Relaxed structures: Fm-3m TiN(100) on Fm-3m CrN(100)

2 cells of TiN(100) on 1 of CrN(100), with [011] along [011]; the film is strained by −0.2% and −3.7% in the plane and +0.8% along its normal. The learned potential PET-MAD placed the film on the substrate, for up to three pairs of terminations. DFT then relaxed up to 6 Å on each side of the interface, with the rest of the substrate held and the rest of the film rigid, and the same atoms of each slab alone.

The slab of Fm-3m CrN(100) alone (22 Cr and 22 N atoms), relaxed in r2SCAN+rVV10:
44
Lattice="2.9853 0 0 0 5.7655 0 0 0 34.56" pbc="T T F"
N 1.493 0.397 6.918
Cr 0 1.839 6.918
N 1.493 3.28 6.918
Cr 0 4.721 6.918
Cr 1.493 0.502 8.991
N 0 1.943 8.991
Cr 1.493 3.385 8.991
N 0 4.826 8.991
N 1.493 0.606 11.063
Cr 0 2.048 11.063
N 1.493 3.489 11.063
Cr 0 4.93 11.063
Cr 1.493 0.711 13.135
N 0 2.152 13.135
Cr 1.493 3.593 13.135
N 0 5.035 13.135
N 1.493 0.815 15.208
Cr 0 2.256 15.208
N 1.493 3.698 15.208
Cr 0 5.139 15.208
Cr 1.493 0.919 17.28
N 0 2.361 17.28
Cr 1.493 3.802 17.28
N 0 5.244 17.28
N 1.493 1.024 19.352
Cr 0 2.465 19.352
N 1.493 3.906 19.352
Cr 0 5.348 19.352
Cr 1.493 1.128 21.425
N 0 2.57 21.425
Cr 1.493 4.011 21.425
N 0 5.452 21.425
N 1.493 1.233 23.479
Cr 0 2.676 23.481
N 1.493 4.116 23.479
Cr 0 5.559 23.481
Cr 1.493 1.35 25.558
N 0 2.764 25.579
Cr 1.493 4.233 25.558
N 0 5.647 25.579
Cr 0.001 0.026 27.552
N 1.493 1.444 27.605
Cr 0.001 2.909 27.552
N 1.493 4.327 27.605

The strained slab of Fm-3m TiN(100) alone (12 N and 12 Ti atoms), relaxed in r2SCAN+rVV10:
24
Lattice="2.9853 0 0 0 5.7655 0 0 0 24" pbc="T T F"
N 0.002 2.873 6.622
N 0.002 5.756 6.622
Ti 1.495 1.432 6.814
Ti 1.494 4.315 6.814
N 1.495 1.432 8.799
Ti 0.002 2.874 8.84
N 1.495 4.315 8.799
Ti 0.002 5.756 8.84
Ti 1.495 1.432 10.89
Ti 1.495 4.315 10.89
N 0.002 2.873 10.967
N 0.002 5.756 10.967
N 1.496 1.432 13.05
Ti 0.002 2.874 13.083
N 1.496 4.314 13.05
Ti 0.002 5.757 13.083
Ti 1.492 1.431 15.172
N 0.002 2.872 15.194
Ti 1.492 4.314 15.172
N 0.002 5.755 15.194
Ti 0.002 2.872 17.194
Ti 0.002 5.755 17.194
N 1.495 1.433 17.398
N 1.495 4.315 17.398
